Relaxed surfaces of CaPt3Cu3O8 (R3)

Miller indices refer to the conventional cell with roughly a = 7.9 Å, c = 9.7 Å. A slab's termination, or an adsorbate's site, needn't be the most stable one. Unless it was free, the lattice is the bulk crystal's, which may come from another functional.

A (21-31) slab (8 Ca, 24 Cu, 64 O and 24 Pt atoms, net moment 1.3 μB), relaxed in r2SCAN with the first 60 atoms held:
120
Lattice="11.1481 0 0 -0.0978 12.4912 0 0 0 23.7947" pbc="T T F"
O 1.323 3.097 10.015
O 4.2 3.144 9.999
O 6.897 3.097 10.015
O 9.774 3.144 9.999
Cu 2.704 6.182 10.016
Cu 8.278 6.182 10.016
O 1.281 9.325 9.992
O 6.855 9.325 9.992
O 4.102 9.371 10.019
O 9.676 9.371 10.019
Cu 1.446 1.243 10.603
Pt 4.136 1.246 10.615
Cu 7.02 1.243 10.603
Pt 9.71 1.246 10.615
Pt -0.072 10.649 10.625
Pt 5.502 10.649 10.625
Cu -0.013 4.371 10.71
Cu 5.561 4.371 10.71
Ca -0.038 7.462 10.652
Ca 5.536 7.462 10.652
O 4.146 5.643 11.215
O 9.72 5.643 11.215
O 1.324 5.652 11.252
O 6.898 5.652 11.252
Pt 2.697 8.761 11.284
Pt 8.271 8.761 11.284
O 1.305 11.903 11.304
O 4.078 11.87 11.32
O 6.879 11.903 11.304
O 9.652 11.87 11.32
O 1.343 1.831 12.474
O 6.917 1.831 12.474
O 4.163 1.877 12.501
O 9.737 1.877 12.501
O 1.287 8.094 12.497
O 4.164 8.141 12.481
O 6.861 8.094 12.497
O 9.738 8.141 12.481
Cu 2.667 11.179 12.498
Cu 8.242 11.179 12.498
Pt -0.01 3.155 13.107
Pt 5.564 3.155 13.107
Cu 1.409 6.24 13.085
Pt 4.099 6.243 13.097
Cu 6.983 6.24 13.085
Pt 9.673 6.243 13.097
Ca -0.074 12.459 13.134
Ca 5.5 12.459 13.134
Cu -0.049 9.368 13.192
Cu 5.525 9.368 13.192
O 1.288 10.65 13.734
O 4.11 10.641 13.698
O 6.862 10.65 13.734
O 9.684 10.641 13.698
Pt 2.759 1.267 13.767
Pt 8.333 1.267 13.767
O 1.366 4.409 13.786
O 4.14 4.376 13.803
O 6.94 4.409 13.786
O 9.714 4.376 13.803
O 1.282 4.34 7.609
O 4.193 4.339 7.633
O 6.857 4.341 7.609
O 9.766 4.341 7.632
O 1.272 10.68 7.615
O 6.846 10.68 7.614
O 9.623 10.75 7.576
O 4.049 10.75 7.576
Pt 5.519 5.698 8.127
Pt 11.094 5.698 8.128
Cu 1.329 8.872 8.145
Pt 4.048 8.869 8.134
Cu 6.902 8.873 8.145
Pt 9.623 8.868 8.134
Ca -0.009 2.494 8.156
Ca 5.565 2.494 8.156
Cu 5.459 11.799 8.227
Cu 11.033 11.799 8.228
Cu 2.634 11.857 8.201
Cu 8.208 11.857 8.202
O 1.326 0.553 8.715
O 4.174 0.558 8.697
O 6.9 0.554 8.715
O 9.749 0.558 8.697
O 1.321 7.005 8.711
O 4.087 6.952 8.746
O 6.894 7.006 8.709
O 9.662 6.952 8.746
Pt 2.731 3.826 8.793
Pt 8.306 3.827 8.793
Cu 2.751 3.623 14.904
Cu 8.327 3.623 14.905
O 1.339 0.592 15.05
O 6.912 0.603 15.048
O 4.217 0.652 15.005
O 9.796 0.653 15.003
O 6.893 6.812 14.983
O 1.311 6.86 14.998
O 4.149 6.815 15.066
O 9.648 6.808 15.068
Cu 1.341 11.196 15.527
Cu 6.912 11.231 15.526
Cu 0.005 1.917 15.564
Cu 5.574 1.918 15.565
Pt 2.726 8.137 15.63
Pt 8.241 8.144 15.644
Pt 5.547 8.182 15.626
Pt 11.05 8.178 15.61
Pt 4.099 11.219 15.575
Pt 9.658 11.22 15.574
Ca -0.011 4.92 15.696
Ca 5.561 4.905 15.702
O 1.342 3.131 16.05
O 4.209 3.123 16.044
O 9.791 3.127 16.041
O 6.917 3.126 16.052
O 1.333 9.435 16.209
O 4.12 9.393 16.302
O 9.63 9.399 16.308
O 6.911 9.501 16.261

A (21-31) slab (8 Ca, 24 Cu, 64 O and 24 Pt atoms, net moment 1.3 μB), relaxed in r2SCAN with the first 60 atoms held:
120
Lattice="11.1481 0 0 -0.0978 12.4912 0 0 0 23.7947" pbc="T T F"
O 9.623 10.75 6.326
O 4.049 10.75 6.326
O 1.282 4.34 6.359
O 4.193 4.339 6.383
O 6.857 4.341 6.359
O 9.766 4.341 6.382
O 1.272 10.68 6.365
O 6.846 10.68 6.364
Ca -0.009 2.494 6.906
Ca 5.565 2.494 6.906
Pt 5.519 5.698 6.877
Pt 11.094 5.698 6.878
Cu 1.329 8.872 6.895
Pt 4.048 8.869 6.884
Cu 6.902 8.873 6.895
Pt 9.623 8.868 6.884
Cu 5.459 11.799 6.977
Cu 11.033 11.799 6.978
Cu 2.634 11.857 6.951
Cu 8.208 11.857 6.952
O 4.174 0.558 7.447
O 9.749 0.558 7.447
O 1.326 0.553 7.465
O 6.9 0.554 7.465
Pt 2.731 3.826 7.543
Pt 8.306 3.827 7.543
O 1.321 7.005 7.461
O 4.087 6.952 7.496
O 6.894 7.006 7.459
O 9.662 6.952 7.496
O 4.2 3.144 8.749
O 9.774 3.144 8.749
O 1.281 9.325 8.742
O 6.855 9.325 8.742
O 1.323 3.097 8.765
O 6.897 3.097 8.765
Cu 2.704 6.182 8.766
Cu 8.278 6.182 8.766
O 4.102 9.371 8.769
O 9.676 9.371 8.769
Cu 1.446 1.243 9.353
Pt 4.136 1.246 9.365
Cu 7.02 1.243 9.353
Pt 9.71 1.246 9.365
Ca -0.038 7.462 9.402
Ca 5.536 7.462 9.402
Pt -0.072 10.649 9.375
Pt 5.502 10.649 9.375
Cu -0.013 4.371 9.46
Cu 5.561 4.371 9.46
O 4.146 5.643 9.965
O 9.72 5.643 9.965
O 1.324 5.652 10.002
O 6.898 5.652 10.002
Pt 2.697 8.761 10.034
Pt 8.271 8.761 10.034
O 1.305 11.903 10.054
O 4.078 11.87 10.07
O 6.879 11.903 10.054
O 9.652 11.87 10.07
O 1.362 1.822 11.248
O 6.937 1.821 11.243
O 4.177 8.123 11.237
O 9.743 8.121 11.237
Cu 2.67 11.167 11.212
Cu 8.244 11.169 11.212
O 4.171 1.861 11.259
O 9.753 1.863 11.258
O 1.305 8.086 11.263
O 6.88 8.088 11.263
Cu 6.98 6.213 11.844
Pt 5.585 3.15 11.866
Pt 0.013 3.159 11.868
Cu 1.407 6.232 11.859
Pt 4.118 6.231 11.885
Pt 9.671 6.229 11.883
Cu -0.048 9.336 11.914
Cu 5.533 9.341 11.905
Ca -0.071 12.469 11.882
Ca 5.5 12.471 11.877
O 1.28 10.599 12.36
O 6.857 10.604 12.368
Pt 2.761 1.227 12.548
Pt 8.34 1.234 12.542
O 4.138 10.607 12.452
O 9.702 10.612 12.452
O 1.375 4.421 12.591
O 4.183 4.383 12.593
O 6.952 4.398 12.584
O 9.754 4.385 12.594
Cu 2.775 3.604 13.671
Cu 8.351 3.598 13.673
O 6.907 6.779 13.738
O 1.343 0.542 13.806
O 4.225 0.615 13.776
O 6.917 0.56 13.797
O 9.806 0.622 13.771
O 1.318 6.842 13.763
O 4.174 6.78 13.856
O 9.65 6.77 13.857
Cu 1.351 11.139 14.197
Cu 6.922 11.185 14.202
Cu 0.019 1.883 14.327
Cu 5.587 1.882 14.326
Pt 4.119 11.18 14.324
Pt 9.669 11.188 14.324
Pt 2.744 8.106 14.385
Pt 8.247 8.115 14.401
Pt 5.571 8.152 14.381
Pt 11.052 8.15 14.363
Ca 0.013 4.892 14.491
Ca 5.589 4.872 14.494
O 1.363 3.091 14.813
O 4.23 3.089 14.807
O 6.939 3.081 14.818
O 9.812 3.095 14.807
O 1.345 9.409 14.917
O 6.927 9.491 14.979
O 4.142 9.357 15.056
O 9.634 9.369 15.065

A (21-31) slab (8 Ca, 24 Cu, 64 O and 24 Pt atoms, net moment 1.3 μB), relaxed in r2SCAN with the first 60 atoms held:
120
Lattice="11.1481 0 0 -0.0978 12.4912 0 0 0 23.7947" pbc="T T F"
O 4.12 9.393 6.243
O 9.63 9.399 6.236
O 1.333 9.435 6.336
O 6.911 9.501 6.284
O 1.342 3.131 6.495
O 4.209 3.123 6.501
O 6.917 3.126 6.493
O 9.791 3.127 6.504
Ca -0.011 4.92 6.849
Ca 5.561 4.905 6.843
Pt 2.726 8.137 6.915
Pt 8.241 8.144 6.901
Pt 5.547 8.182 6.919
Pt 11.05 8.178 6.935
Cu 0.005 1.917 6.98
Cu 5.574 1.918 6.98
Cu 1.341 11.196 7.017
Pt 4.099 11.219 6.969
Cu 6.912 11.231 7.019
Pt 9.658 11.22 6.971
O 1.339 0.592 7.495
O 6.912 0.603 7.497
O 4.217 0.652 7.54
O 9.796 0.653 7.542
O 4.149 6.815 7.479
O 9.648 6.808 7.477
O 1.311 6.86 7.547
Cu 2.751 3.623 7.64
Cu 8.327 3.623 7.64
O 6.893 6.812 7.562
O 4.14 4.376 8.742
O 9.714 4.376 8.742
Pt 2.759 1.267 8.778
Pt 8.333 1.267 8.778
O 1.366 4.409 8.759
O 6.94 4.409 8.759
O 1.288 10.65 8.811
O 4.11 10.641 8.847
O 6.862 10.65 8.811
O 9.684 10.641 8.847
Pt -0.01 3.155 9.438
Pt 5.564 3.155 9.438
Pt 4.099 6.243 9.448
Pt 9.673 6.243 9.448
Cu -0.049 9.368 9.353
Cu 5.525 9.368 9.353
Ca -0.074 12.459 9.411
Ca 5.5 12.459 9.411
Cu 1.409 6.24 9.46
Cu 6.983 6.24 9.46
O 4.163 1.877 10.044
O 9.737 1.877 10.044
O 1.287 8.094 10.047
O 6.861 8.094 10.047
Cu 2.667 11.179 10.047
Cu 8.242 11.179 10.047
O 1.343 1.831 10.07
O 6.917 1.831 10.07
O 4.164 8.141 10.064
O 9.738 8.141 10.064
Pt 2.687 8.77 11.224
Pt 8.261 8.771 11.225
O 1.317 11.944 11.234
O 4.052 11.916 11.222
O 6.891 11.944 11.234
O 9.626 11.915 11.222
O 1.325 5.672 11.336
O 6.898 5.674 11.335
O 4.151 5.657 11.357
O 9.736 5.653 11.356
Cu -0.01 4.392 11.875
Cu 5.561 4.393 11.874
Ca -0.045 7.451 11.92
Ca 5.529 7.451 11.921
Pt -0.071 10.709 11.861
Pt 5.502 10.71 11.862
Cu 1.42 1.272 11.971
Pt 4.136 1.272 11.958
Cu 6.994 1.272 11.971
Pt 9.711 1.272 11.958
O 1.26 9.379 12.421
O 4.128 9.389 12.434
O 6.834 9.379 12.421
O 9.703 9.389 12.435
O 1.312 3.136 12.607
O 6.886 3.137 12.606
O 4.22 3.157 12.63
O 9.794 3.156 12.63
Cu 2.692 6.256 12.599
Cu 8.267 6.255 12.598
O 1.322 0.603 13.842
O 6.895 0.604 13.843
Pt 2.737 3.875 13.804
Pt 8.311 3.876 13.803
O 4.078 7.003 13.817
O 9.653 7.002 13.815
O 1.316 7.075 13.842
O 6.889 7.076 13.843
O 4.173 0.608 13.871
O 9.748 0.607 13.87
Cu 1.325 8.943 14.32
Cu 6.898 8.943 14.32
Cu 5.455 11.848 14.298
Cu 11.029 11.847 14.297
Cu 2.632 11.91 14.332
Cu 8.206 11.909 14.332
Pt 5.519 5.755 14.447
Pt 11.093 5.754 14.446
Pt 4.047 8.934 14.352
Pt 9.622 8.933 14.352
Ca -0.002 2.546 14.453
Ca 5.572 2.547 14.453
O 1.271 10.724 14.876
O 6.845 10.724 14.878
O 4.045 10.799 14.93
O 9.62 10.798 14.93
O 1.287 4.408 14.979
O 4.2 4.394 14.962
O 6.862 4.409 14.978
O 9.774 4.395 14.962

A (21-31) slab with H2O added as an adsorbate (8 Ca, 24 Cu, 2 H, 65 O and 24 Pt atoms, net moment 2.5 μB), relaxed in r2SCAN with the first 60 atoms held:
123
Lattice="11.1481 0 0 -0.0978 12.4912 0 0 0 23.7947" pbc="T T F"
O 9.623 10.75 6.326
O 4.049 10.75 6.326
O 1.282 4.34 6.359
O 4.193 4.339 6.383
O 6.857 4.341 6.359
O 9.766 4.341 6.382
O 1.272 10.68 6.365
O 6.846 10.68 6.364
Ca -0.009 2.494 6.906
Ca 5.565 2.494 6.906
Pt 5.519 5.698 6.877
Pt 11.094 5.698 6.878
Cu 1.329 8.872 6.895
Pt 4.048 8.869 6.884
Cu 6.902 8.873 6.895
Pt 9.623 8.868 6.884
Cu 5.459 11.799 6.977
Cu 11.033 11.799 6.978
Cu 2.634 11.857 6.951
Cu 8.208 11.857 6.952
O 4.174 0.558 7.447
O 9.749 0.558 7.447
O 1.326 0.553 7.465
O 6.9 0.554 7.465
Pt 2.731 3.826 7.543
Pt 8.306 3.827 7.543
O 1.321 7.005 7.461
O 4.087 6.952 7.496
O 6.894 7.006 7.459
O 9.662 6.952 7.496
O 4.2 3.144 8.749
O 9.774 3.144 8.749
O 1.281 9.325 8.742
O 6.855 9.325 8.742
O 1.323 3.097 8.765
O 6.897 3.097 8.765
Cu 2.704 6.182 8.766
Cu 8.278 6.182 8.766
O 4.102 9.371 8.769
O 9.676 9.371 8.769
Cu 1.446 1.243 9.353
Pt 4.136 1.246 9.365
Cu 7.02 1.243 9.353
Pt 9.71 1.246 9.365
Ca -0.038 7.462 9.402
Ca 5.536 7.462 9.402
Pt -0.072 10.649 9.375
Pt 5.502 10.649 9.375
Cu -0.013 4.371 9.46
Cu 5.561 4.371 9.46
O 4.146 5.643 9.965
O 9.72 5.643 9.965
O 1.324 5.652 10.002
O 6.898 5.652 10.002
Pt 2.697 8.761 10.034
Pt 8.271 8.761 10.034
O 1.305 11.903 10.054
O 4.078 11.87 10.07
O 6.879 11.903 10.054
O 9.652 11.87 10.07
O 1.365 1.822 11.249
O 6.922 1.828 11.236
O 9.749 1.872 11.25
O 4.173 8.126 11.235
O 9.741 8.118 11.24
Cu 2.669 11.17 11.21
Cu 8.251 11.163 11.223
O 4.17 1.867 11.258
O 1.297 8.093 11.264
O 6.88 8.084 11.261
Cu 6.984 6.221 11.848
Pt 0.015 3.155 11.871
Pt 5.579 3.16 11.868
Cu 1.393 6.233 11.862
Pt 4.106 6.24 11.889
Pt 9.672 6.219 11.88
Cu -0.048 9.34 11.922
Cu 5.527 9.338 11.905
Ca -0.076 12.46 11.878
Ca 5.5 12.474 11.875
O 1.287 10.602 12.364
O 4.129 10.612 12.44
O 6.851 10.603 12.357
Pt 2.765 1.23 12.548
Pt 8.333 1.25 12.524
O 9.723 10.604 12.497
O 1.377 4.417 12.596
O 4.18 4.394 12.602
O 6.948 4.41 12.592
O 9.756 4.376 12.606
O 9.821 0.656 13.729
Cu 2.78 3.608 13.678
Cu 8.349 3.595 13.69
O 6.943 6.81 13.744
O 1.351 0.55 13.804
O 4.228 0.614 13.778
O 6.924 0.564 13.806
O 1.252 6.838 13.767
O 9.663 6.735 13.852
O 4.141 6.812 13.858
Cu 1.343 11.151 14.198
Cu 6.912 11.172 14.182
Cu 0.04 1.895 14.318
Cu 5.585 1.887 14.328
Pt 4.109 11.171 14.317
Pt 2.678 8.107 14.388
Pt 8.31 8.13 14.4
Pt 5.569 8.155 14.371
Pt 11.006 8.164 14.383
Pt 9.657 11.248 14.354
Ca 0.012 4.877 14.492
Ca 5.588 4.892 14.483
O 1.377 3.094 14.827
O 4.236 3.099 14.814
O 6.935 3.085 14.836
O 9.81 3.069 14.846
O 1.292 9.427 14.936
O 4.108 9.336 15.02
O 6.954 9.475 14.96
O 9.641 9.419 15.138
H 9.271 0.584 16.036
O 9.506 12.185 16.257
H 8.85 11.76 16.824

A (21-31) slab with H2O added as an adsorbate (8 Ca, 24 Cu, 2 H, 65 O and 24 Pt atoms, net moment 2.4 μB), relaxed in r2SCAN with the first 60 atoms held:
123
Lattice="11.1481 0 0 -0.0978 12.4912 0 0 0 23.7947" pbc="T T F"
O 4.12 9.393 6.243
O 9.63 9.399 6.236
O 1.333 9.435 6.336
O 6.911 9.501 6.284
O 1.342 3.131 6.495
O 4.209 3.123 6.501
O 6.917 3.126 6.493
O 9.791 3.127 6.504
Ca -0.011 4.92 6.849
Ca 5.561 4.905 6.843
Pt 2.726 8.137 6.915
Pt 8.241 8.144 6.901
Pt 5.547 8.182 6.919
Pt 11.05 8.178 6.935
Cu 0.005 1.917 6.98
Cu 5.574 1.918 6.98
Cu 1.341 11.196 7.017
Pt 4.099 11.219 6.969
Cu 6.912 11.231 7.019
Pt 9.658 11.22 6.971
O 1.339 0.592 7.495
O 6.912 0.603 7.497
O 4.217 0.652 7.54
O 9.796 0.653 7.542
O 4.149 6.815 7.479
O 9.648 6.808 7.477
O 1.311 6.86 7.547
Cu 2.751 3.623 7.64
Cu 8.327 3.623 7.64
O 6.893 6.812 7.562
O 4.14 4.376 8.742
O 9.714 4.376 8.742
Pt 2.759 1.267 8.778
Pt 8.333 1.267 8.778
O 1.366 4.409 8.759
O 6.94 4.409 8.759
O 1.288 10.65 8.811
O 4.11 10.641 8.847
O 6.862 10.65 8.811
O 9.684 10.641 8.847
Pt -0.01 3.155 9.438
Pt 5.564 3.155 9.438
Pt 4.099 6.243 9.448
Pt 9.673 6.243 9.448
Cu -0.049 9.368 9.353
Cu 5.525 9.368 9.353
Ca -0.074 12.459 9.411
Ca 5.5 12.459 9.411
Cu 1.409 6.24 9.46
Cu 6.983 6.24 9.46
O 4.163 1.877 10.044
O 9.737 1.877 10.044
O 1.287 8.094 10.047
O 6.861 8.094 10.047
Cu 2.667 11.179 10.047
Cu 8.242 11.179 10.047
O 1.343 1.831 10.07
O 6.917 1.831 10.07
O 4.164 8.141 10.064
O 9.738 8.141 10.064
Pt 2.685 8.771 11.223
Pt 8.271 8.774 11.223
O 1.32 11.936 11.23
O 4.051 11.915 11.221
O 6.89 11.943 11.232
O 9.626 11.915 11.215
O 1.324 5.677 11.339
O 6.896 5.672 11.333
O 9.738 5.648 11.353
O 4.146 5.658 11.358
Cu -0.007 4.39 11.873
Cu 5.561 4.391 11.871
Ca -0.056 7.458 11.927
Ca 5.535 7.45 11.916
Pt -0.08 10.703 11.854
Pt 5.501 10.708 11.857
Cu 1.42 1.265 11.972
Pt 4.139 1.27 11.958
Cu 6.995 1.271 11.969
Pt 9.711 1.268 11.957
O 1.253 9.374 12.417
O 4.127 9.387 12.431
O 6.832 9.379 12.409
O 9.679 9.416 12.488
O 1.31 3.13 12.607
O 6.889 3.135 12.606
O 4.224 3.155 12.627
O 9.794 3.152 12.632
Cu 8.264 6.243 12.592
Cu 2.691 6.254 12.6
O 1.313 0.584 13.839
O 6.899 0.596 13.841
Pt 2.74 3.861 13.806
Pt 8.313 3.867 13.808
O 4.081 6.997 13.806
O 9.656 6.97 13.807
O 1.319 7.06 13.833
O 4.18 0.606 13.871
O 9.749 0.597 13.866
O 6.889 7.07 13.853
Cu 1.347 8.938 14.308
Cu 6.871 8.944 14.301
Cu 5.457 11.846 14.3
Cu 11.027 11.828 14.293
Cu 2.636 11.897 14.336
Cu 8.209 11.897 14.321
Ca 0.001 2.529 14.447
Ca 5.576 2.543 14.445
Pt -0.037 5.721 14.445
Pt 5.513 5.746 14.446
Pt 4.053 8.93 14.352
Pt 9.61 8.897 14.371
O 1.269 10.708 14.886
O 6.843 10.719 14.88
O 4.06 10.79 14.942
O 9.612 10.791 14.93
O 1.299 4.382 14.998
O 4.202 4.379 14.969
O 6.866 4.407 14.988
O 9.776 4.376 14.985
H 9.473 7.208 16.223
O 9.576 8.169 16.349
H 8.788 8.484 16.81

A (21-31) slab with NH3 added as an adsorbate (8 Ca, 24 Cu, 3 H, 1 N, 64 O and 24 Pt atoms, net moment 2.5 μB), relaxed in r2SCAN with the first 60 atoms held:
124
Lattice="11.1481 0 0 -0.0978 12.4912 0 0 0 23.7947" pbc="T T F"
O 9.623 10.75 6.326
O 4.049 10.75 6.326
O 1.282 4.34 6.359
O 4.193 4.339 6.383
O 6.857 4.341 6.359
O 9.766 4.341 6.382
O 1.272 10.68 6.365
O 6.846 10.68 6.364
Ca -0.009 2.494 6.906
Ca 5.565 2.494 6.906
Pt 5.519 5.698 6.877
Pt 11.094 5.698 6.878
Cu 1.329 8.872 6.895
Pt 4.048 8.869 6.884
Cu 6.902 8.873 6.895
Pt 9.623 8.868 6.884
Cu 5.459 11.799 6.977
Cu 11.033 11.799 6.978
Cu 2.634 11.857 6.951
Cu 8.208 11.857 6.952
O 4.174 0.558 7.447
O 9.749 0.558 7.447
O 1.326 0.553 7.465
O 6.9 0.554 7.465
Pt 2.731 3.826 7.543
Pt 8.306 3.827 7.543
O 1.321 7.005 7.461
O 4.087 6.952 7.496
O 6.894 7.006 7.459
O 9.662 6.952 7.496
O 4.2 3.144 8.749
O 9.774 3.144 8.749
O 1.281 9.325 8.742
O 6.855 9.325 8.742
O 1.323 3.097 8.765
O 6.897 3.097 8.765
Cu 2.704 6.182 8.766
Cu 8.278 6.182 8.766
O 4.102 9.371 8.769
O 9.676 9.371 8.769
Cu 1.446 1.243 9.353
Pt 4.136 1.246 9.365
Cu 7.02 1.243 9.353
Pt 9.71 1.246 9.365
Ca -0.038 7.462 9.402
Ca 5.536 7.462 9.402
Pt -0.072 10.649 9.375
Pt 5.502 10.649 9.375
Cu -0.013 4.371 9.46
Cu 5.561 4.371 9.46
O 4.146 5.643 9.965
O 9.72 5.643 9.965
O 1.324 5.652 10.002
O 6.898 5.652 10.002
Pt 2.697 8.761 10.034
Pt 8.271 8.761 10.034
O 1.305 11.903 10.054
O 4.078 11.87 10.07
O 6.879 11.903 10.054
O 9.652 11.87 10.07
O 6.922 1.827 11.238
O 4.173 8.126 11.235
O 9.741 8.117 11.24
Cu 2.667 11.167 11.208
Cu 8.255 11.161 11.225
O 1.366 1.82 11.251
O 4.17 1.865 11.26
O 9.749 1.87 11.25
O 1.293 8.097 11.264
O 6.879 8.085 11.261
Cu 6.984 6.221 11.848
Pt 0.016 3.153 11.869
Pt 5.578 3.158 11.868
Cu 1.392 6.234 11.861
Pt 4.105 6.241 11.889
Pt 9.674 6.219 11.88
Cu -0.057 9.344 11.918
Cu 5.528 9.338 11.907
Ca -0.079 12.454 11.879
Ca 5.501 12.472 11.876
O 1.283 10.596 12.361
O 4.131 10.609 12.439
O 6.854 10.6 12.358
Pt 8.334 1.246 12.527
O 9.725 10.609 12.488
Pt 2.765 1.227 12.551
O 1.377 4.415 12.594
O 4.178 4.393 12.601
O 6.948 4.409 12.589
O 9.755 4.374 12.6
O 9.83 0.648 13.722
Cu 2.778 3.605 13.68
Cu 8.347 3.596 13.687
O 6.947 6.811 13.746
O 1.352 0.547 13.811
O 4.229 0.612 13.78
O 6.924 0.56 13.805
O 1.253 6.839 13.765
O 9.668 6.733 13.853
O 4.14 6.816 13.856
Cu 1.345 11.149 14.193
Cu 6.917 11.169 14.183
Cu 0.03 1.895 14.314
Cu 5.586 1.886 14.329
Pt 4.108 11.168 14.316
Pt 2.676 8.108 14.393
Pt 8.317 8.127 14.402
Pt 5.571 8.154 14.372
Pt 11.009 8.163 14.387
Pt 9.662 11.248 14.385
Ca 0.013 4.877 14.483
Ca 5.588 4.892 14.476
O 1.37 3.09 14.83
O 4.236 3.098 14.817
O 6.933 3.087 14.834
O 9.809 3.076 14.841
O 1.291 9.432 14.945
O 4.109 9.334 15.023
O 6.959 9.472 14.964
O 9.646 9.41 15.158
H 9.246 0.512 16.185
N 9.496 12.048 16.287
H 10.385 12.079 16.776
H 8.848 11.51 16.855

A (21-31) slab with NH3 added as an adsorbate (8 Ca, 24 Cu, 3 H, 1 N, 64 O and 24 Pt atoms, net moment 2.5 μB), relaxed in r2SCAN with the first 60 atoms held:
124
Lattice="11.1481 0 0 -0.0978 12.4912 0 0 0 23.7947" pbc="T T F"
O 4.12 9.393 6.243
O 9.63 9.399 6.236
O 1.333 9.435 6.336
O 6.911 9.501 6.284
O 1.342 3.131 6.495
O 4.209 3.123 6.501
O 6.917 3.126 6.493
O 9.791 3.127 6.504
Ca -0.011 4.92 6.849
Ca 5.561 4.905 6.843
Pt 2.726 8.137 6.915
Pt 8.241 8.144 6.901
Pt 5.547 8.182 6.919
Pt 11.05 8.178 6.935
Cu 0.005 1.917 6.98
Cu 5.574 1.918 6.98
Cu 1.341 11.196 7.017
Pt 4.099 11.219 6.969
Cu 6.912 11.231 7.019
Pt 9.658 11.22 6.971
O 1.339 0.592 7.495
O 6.912 0.603 7.497
O 4.217 0.652 7.54
O 9.796 0.653 7.542
O 4.149 6.815 7.479
O 9.648 6.808 7.477
O 1.311 6.86 7.547
Cu 2.751 3.623 7.64
Cu 8.327 3.623 7.64
O 6.893 6.812 7.562
O 4.14 4.376 8.742
O 9.714 4.376 8.742
Pt 2.759 1.267 8.778
Pt 8.333 1.267 8.778
O 1.366 4.409 8.759
O 6.94 4.409 8.759
O 1.288 10.65 8.811
O 4.11 10.641 8.847
O 6.862 10.65 8.811
O 9.684 10.641 8.847
Pt -0.01 3.155 9.438
Pt 5.564 3.155 9.438
Pt 4.099 6.243 9.448
Pt 9.673 6.243 9.448
Cu -0.049 9.368 9.353
Cu 5.525 9.368 9.353
Ca -0.074 12.459 9.411
Ca 5.5 12.459 9.411
Cu 1.409 6.24 9.46
Cu 6.983 6.24 9.46
O 4.163 1.877 10.044
O 9.737 1.877 10.044
O 1.287 8.094 10.047
O 6.861 8.094 10.047
Cu 2.667 11.179 10.047
Cu 8.242 11.179 10.047
O 1.343 1.831 10.07
O 6.917 1.831 10.07
O 4.164 8.141 10.064
O 9.738 8.141 10.064
Pt 2.685 8.771 11.222
Pt 8.276 8.776 11.222
O 1.318 11.935 11.231
O 4.051 11.914 11.222
O 6.89 11.943 11.231
O 9.625 11.914 11.214
O 1.324 5.678 11.339
O 6.898 5.673 11.334
O 9.738 5.648 11.353
O 4.147 5.659 11.358
Cu -0.007 4.39 11.872
Cu 5.561 4.392 11.871
Ca 5.537 7.451 11.916
Ca 11.088 7.462 11.93
Pt 5.502 10.707 11.858
Pt 11.062 10.699 11.851
Cu 1.42 1.262 11.972
Pt 4.139 1.27 11.958
Cu 6.995 1.271 11.969
Pt 9.71 1.268 11.957
O 1.252 9.377 12.414
O 4.128 9.387 12.43
O 6.836 9.38 12.409
O 9.679 9.412 12.489
O 1.311 3.129 12.606
O 6.889 3.136 12.605
O 4.223 3.155 12.625
O 9.793 3.152 12.63
Cu 8.266 6.246 12.594
Cu 2.691 6.254 12.6
O 1.311 0.579 13.839
O 6.896 0.596 13.841
Pt 2.74 3.86 13.806
Pt 8.313 3.866 13.808
O 4.081 6.996 13.805
O 9.66 6.972 13.805
O 1.319 7.059 13.835
O 4.179 0.604 13.871
O 9.748 0.596 13.866
O 6.89 7.069 13.853
Cu 1.347 8.936 14.303
Cu 6.872 8.945 14.301
Cu 5.455 11.845 14.302
Cu 11.026 11.825 14.296
Cu 2.634 11.894 14.34
Cu 8.206 11.897 14.325
Ca 0.001 2.528 14.44
Ca 5.575 2.543 14.44
Pt -0.041 5.719 14.445
Pt 5.514 5.744 14.447
Pt 4.054 8.928 14.352
Pt 9.605 8.893 14.402
O 1.265 10.7 14.897
O 6.841 10.718 14.885
O 4.061 10.788 14.946
O 9.611 10.796 14.946
O 1.299 4.381 14.999
O 4.201 4.379 14.971
O 6.866 4.406 14.99
O 9.776 4.374 14.985
H 9.21 7.288 16.355
N 9.508 8.263 16.357
H 10.415 8.318 16.812
H 8.849 8.821 16.89
